Relaxed structures: Fm-3m Na2S(111) on I4/mmm Sr2TiO4(001)

5 cells of Na2S(111) on 6 of Sr2TiO4(001), with [1-21] along [010]; the film is strained by +1.7% and −2.1% in the plane and +0.2% along its normal. The learned potential PET-MAD placed the film on the substrate, for up to three pairs of terminations. DFT then relaxed up to 6 Å on each side of the interface, with the rest of the substrate held and the rest of the film rigid, and the same atoms of each slab alone.

The interface (50 Na, 72 O, 25 S, 36 Sr and 18 Ti atoms), relaxed in r2SCAN+rVV10:
201
Lattice="-7.7626 0 0 -3.8813 -11.6439 0 0 0 50.4" pbc="T T F"
O -7.769 -7.764 7.495
O -3.888 -7.764 7.495
O -7.769 -3.882 7.495
O -3.888 -3.882 7.495
O -3.888 -0.001 7.495
O -0.007 -0.001 7.495
Sr -9.698 -9.698 7.661
Sr -5.817 -9.698 7.661
Sr -9.698 -5.816 7.661
Sr -5.817 -5.816 7.661
Sr -5.817 -1.935 7.661
Sr -1.936 -1.935 7.661
Ti -11.642 -11.64 9.435
Ti -7.76 -11.64 9.435
O -7.766 -9.702 9.446
O -3.884 -9.702 9.446
O -9.707 -7.761 9.448
Ti -7.76 -7.759 9.435
O -5.825 -7.761 9.448
Ti -3.879 -7.759 9.435
O -7.766 -5.821 9.446
O -3.884 -5.821 9.446
Ti -7.76 -3.877 9.435
O -5.825 -3.88 9.448
Ti -3.879 -3.877 9.435
O -1.944 -3.88 9.448
O -7.766 -1.94 9.446
O -3.884 -1.94 9.446
O -5.825 0.001 9.448
O -1.944 0.001 9.448
Sr -9.702 -9.7 11.293
Sr -5.82 -9.7 11.293
Sr -5.82 -5.819 11.293
Sr -1.939 -5.819 11.293
Sr -5.82 -1.938 11.293
Sr -1.939 -1.938 11.293
O -7.768 -7.762 11.448
O -3.886 -7.762 11.448
O -7.768 -3.881 11.448
O -3.886 -3.881 11.448
O -3.886 0.001 11.448
O -0.005 0.001 11.448
O -9.703 -9.703 13.761
O -5.822 -9.703 13.761
O -5.822 -5.822 13.761
O -1.941 -5.822 13.761
O -5.822 -1.941 13.761
O -1.941 -1.941 13.761
Sr -7.763 -7.763 13.919
Sr -3.881 -7.763 13.919
Sr -7.763 -3.881 13.919
Sr -3.881 -3.881 13.919
Sr -3.881 0 13.919
Sr 0 0 13.919
Ti -9.703 -9.703 15.75
O -7.763 -9.703 15.75
Ti -5.822 -9.703 15.75
O -3.881 -9.703 15.75
O -9.703 -7.763 15.75
O -5.822 -7.763 15.75
O -7.763 -5.822 15.75
Ti -5.822 -5.822 15.75
O -3.881 -5.822 15.75
Ti -1.941 -5.822 15.75
O -5.822 -3.881 15.75
O -1.941 -3.881 15.75
O -7.763 -1.941 15.75
Ti -5.822 -1.941 15.75
O -3.881 -1.941 15.75
Ti -1.941 -1.941 15.75
O -5.822 0 15.75
O -1.941 0 15.75
Sr -7.763 -7.763 17.581
Sr -3.881 -7.763 17.581
Sr -7.763 -3.881 17.581
Sr -3.881 -3.881 17.581
Sr -3.881 0 17.581
Sr 0 0 17.581
O -9.703 -9.703 17.74
O -5.822 -9.703 17.74
O -5.822 -5.822 17.74
O -1.941 -5.822 17.74
O -5.822 -1.941 17.74
O -1.941 -1.941 17.74
O -7.74 -3.885 19.999
O -3.91 -3.885 20.029
O -7.749 -11.607 20.063
O -3.882 -11.63 20.051
O -7.763 -7.776 20.052
O -3.867 -7.805 20.065
Sr -9.702 -9.709 20.214
Sr -5.817 -9.702 20.214
Sr -9.679 -5.843 20.192
Sr -5.84 -5.826 20.195
Sr -5.84 -1.939 20.194
Sr -1.913 -1.923 20.192
O -7.755 -5.817 21.983
O -3.875 -5.831 22.04
Ti -7.774 -3.883 22.035
O -5.809 -3.887 22.044
Ti -3.856 -3.884 21.977
O -1.95 -3.88 21.952
O -7.748 -1.95 21.977
O -3.882 -1.937 22.037
Ti -7.752 -11.63 22.05
O -7.753 -9.685 22.101
O -3.878 -9.726 22.104
O -9.698 -7.77 22.064
O -5.812 -7.762 22.054
Ti -3.873 -7.78 22.055
Ti -7.767 -7.741 22.07
Ti -7.766 -0.026 22.074
O -5.812 0.001 22.054
O -1.936 -0.004 22.061
Sr -5.768 -5.733 23.813
Sr -5.764 -2.03 23.808
Sr -9.71 -9.808 23.882
Sr -5.835 -9.602 23.884
Sr -1.972 -5.821 23.857
O -7.839 -3.879 23.916
Sr -1.976 -1.949 23.855
O -7.761 -11.614 24.021
O -3.881 -7.8 24.023
O -7.739 -7.612 24.018
O -3.826 -3.884 23.977
O -7.74 -0.164 24.016
Na -7.593 -6.669 26.148
Na -7.594 -1.135 26.144
Na -7.543 -11.128 26.23
Na -3.662 -8.31 26.23
Na -3.609 -3.896 26.219
S -6.156 -3.904 26.98
S -10.056 -10.726 27.102
S -6.174 -8.72 27.103
S -2.285 -6.172 27.09
S -2.286 -1.624 27.09
Na -8.692 -3.9 27.918
Na -4.948 -6.202 28.047
Na -4.95 -1.599 28.047
Na -4.897 -10.88 28.105
Na -8.78 -8.566 28.106
Na -10.02 -10.87 29.918
Na -6.139 -8.579 29.919
Na -2.262 -6.192 29.891
Na -6.15 -3.903 29.861
Na -2.262 -1.61 29.89
S -4.872 -6.234 30.832
S -8.738 -3.901 30.83
S -4.872 -1.571 30.832
S -4.864 -10.901 30.864
S -8.746 -8.546 30.864
Na -7.471 -10.888 31.79
Na -3.59 -8.559 31.79
Na -7.471 -6.231 31.79
Na -3.59 -3.902 31.79
Na -7.471 -1.573 31.79
Na -4.852 -10.889 33.656
Na -8.733 -8.561 33.656
Na -4.852 -6.232 33.656
Na -8.733 -3.903 33.656
Na -4.852 -1.574 33.656
S -7.455 -10.888 34.597
S -3.574 -8.559 34.597
S -7.455 -6.231 34.597
S -3.574 -3.902 34.597
S -7.455 -1.573 34.597
Na -10.058 -10.888 35.538
Na -6.177 -8.559 35.538
Na -2.296 -6.231 35.538
Na -6.177 -3.902 35.538
Na -2.296 -1.573 35.538
Na -7.439 -10.889 37.404
Na -3.558 -8.561 37.404
Na -7.439 -6.232 37.404
Na -3.558 -3.903 37.404
Na -7.439 -1.574 37.404
S -10.043 -10.888 38.345
S -6.162 -8.559 38.345
S -2.28 -6.231 38.345
S -6.162 -3.902 38.345
S -2.28 -1.573 38.345
Na -4.891 -10.892 39.281
Na -8.772 -8.563 39.281
Na -4.891 -6.234 39.281
Na -8.772 -3.905 39.281
Na -4.891 -1.577 39.281
Na -10.014 -10.884 41.129
Na -6.133 -8.555 41.129
Na -2.251 -6.227 41.129
Na -6.133 -3.898 41.129
Na -2.251 -1.569 41.129
S -4.856 -10.889 42.112
S -8.737 -8.56 42.112
S -4.856 -6.231 42.112
S -8.737 -3.902 42.112
S -4.856 -1.573 42.112
Na -7.461 -10.889 42.972
Na -3.579 -8.56 42.972
Na -7.461 -6.231 42.972
Na -3.579 -3.902 42.972
Na -7.461 -1.574 42.972

The strained slab of Fm-3m Na2S(111) alone (50 Na and 25 S atoms), relaxed in r2SCAN+rVV10:
75
Lattice="-7.7626 0 0 -3.8813 -11.6439 0 0 0 30.24" pbc="T T F"
Na -7.435 -10.895 6.762
Na -3.553 -8.566 6.761
Na -7.433 -6.235 6.763
Na -3.552 -3.907 6.761
Na -7.435 -1.582 6.759
S -10.033 -10.896 7.618
S -6.152 -8.567 7.62
S -2.271 -6.239 7.615
S -6.151 -3.908 7.618
S -2.27 -1.581 7.615
Na -4.871 -10.891 8.594
Na -8.753 -8.567 8.593
Na -4.873 -6.238 8.592
Na -8.754 -3.91 8.594
Na -4.873 -1.58 8.594
Na -10.017 -10.893 10.429
Na -6.135 -8.561 10.441
Na -2.252 -6.234 10.429
Na -6.134 -3.904 10.431
Na -2.252 -1.578 10.429
S -4.855 -10.894 11.375
S -8.738 -8.565 11.375
S -4.857 -6.234 11.373
S -8.738 -3.909 11.373
S -4.854 -1.577 11.375
Na -7.462 -10.893 12.299
Na -3.581 -8.564 12.299
Na -7.462 -6.235 12.299
Na -3.581 -3.907 12.299
Na -7.462 -1.578 12.299
Na -4.843 -10.894 14.165
Na -8.724 -8.565 14.165
Na -4.843 -6.236 14.165
Na -8.724 -3.908 14.165
Na -4.843 -1.579 14.165
S -7.447 -10.893 15.107
S -3.565 -8.564 15.107
S -7.447 -6.235 15.107
S -3.565 -3.906 15.107
S -7.447 -1.578 15.107
Na -10.05 -10.893 16.047
Na -6.168 -8.564 16.047
Na -2.287 -6.235 16.047
Na -6.168 -3.907 16.047
Na -2.287 -1.578 16.047
Na -7.43 -10.894 17.913
Na -3.549 -8.565 17.913
Na -7.43 -6.236 17.913
Na -3.549 -3.908 17.913
Na -7.43 -1.579 17.913
S -10.034 -10.893 18.854
S -6.153 -8.564 18.854
S -2.272 -6.235 18.854
S -6.153 -3.906 18.854
S -2.272 -1.578 18.854
Na -4.882 -10.896 19.79
Na -8.763 -8.568 19.79
Na -4.882 -6.239 19.79
Na -8.763 -3.91 19.79
Na -4.882 -1.581 19.79
Na -10.005 -10.889 21.638
Na -6.124 -8.56 21.638
Na -2.243 -6.231 21.638
Na -6.124 -3.902 21.638
Na -2.243 -1.574 21.638
S -4.847 -10.893 22.622
S -8.728 -8.564 22.622
S -4.847 -6.236 22.622
S -8.728 -3.907 22.622
S -4.847 -1.578 22.622
Na -7.452 -10.893 23.481
Na -3.571 -8.565 23.481
Na -7.452 -6.236 23.481
Na -3.571 -3.907 23.481
Na -7.452 -1.578 23.481
